Relaxed surfaces of BaPt (P63/mmc)

Miller indices refer to the conventional cell with roughly a = 5.1 Å, c = 5.4 Å. A slab's termination, or an adsorbate's site, needn't be the most stable one. Unless it was free, the lattice is the bulk crystal's, which may come from another functional.

A (10-10) slab with H added as an adsorbate (4 Ba, 1 H and 4 Pt atoms), relaxed in RPBE with the first 4 atoms held:
9
Lattice="5.1796 0 0 0 5.5532 0 0 0 23.2762" pbc="T T F"
Ba 0 4.165 6.775
Pt 2.59 0.019 8.133
Pt 2.59 2.757 8.133
Ba 0 1.388 9.716
Ba 2.605 4.165 11.134
Pt 0.115 0.065 12.766
Pt 0.115 2.712 12.766
H 4.709 4.165 13.542
Ba 2.72 1.388 14.202

A (10-10) slab with H added as an adsorbate (4 Ba, 1 H and 4 Pt atoms), relaxed in RPBE with the first 4 atoms held:
9
Lattice="5.1796 0 0 0 5.5532 0 0 0 23.2762" pbc="T T F"
Ba 0 4.165 6.775
Pt 2.59 0.019 8.133
Pt 2.59 2.757 8.133
Ba 0 1.388 9.716
Ba 2.59 4.164 11.027
Pt 0 2.877 12.682
Pt 0 5.455 12.68
H 5.178 1.39 13.607
Ba 2.589 1.385 14.071

A (10-10) slab with CO added as an adsorbate (4 Ba, 1 C, 1 O and 4 Pt atoms), relaxed in RPBE with the first 4 atoms held:
10
Lattice="5.1796 0 0 0 5.5532 0 0 0 23.2762" pbc="T T F"
Ba 0 4.165 6.775
Pt 2.59 0.019 8.133
Pt 2.59 2.757 8.133
Ba 0 1.388 9.716
Ba 2.617 4.165 11.153
Pt 0.078 0.089 12.913
Pt 0.078 2.686 12.913
C 4.442 4.164 13.944
Ba 2.684 1.388 14.546
O 3.628 4.164 14.914

A (10-10) slab (4 Ba and 4 Pt atoms), relaxed in RPBE with the first 4 atoms held:
8
Lattice="5.1796 0 0 0 5.5532 0 0 0 23.2762" pbc="T T F"
Ba 0 4.165 6.775
Pt 2.59 0.019 8.133
Pt 2.59 2.757 8.133
Ba 0 1.388 9.716
Ba 2.592 4.165 11.071
Pt 0.004 2.796 12.658
Pt 0.004 5.534 12.658
Ba 2.597 1.388 14.015
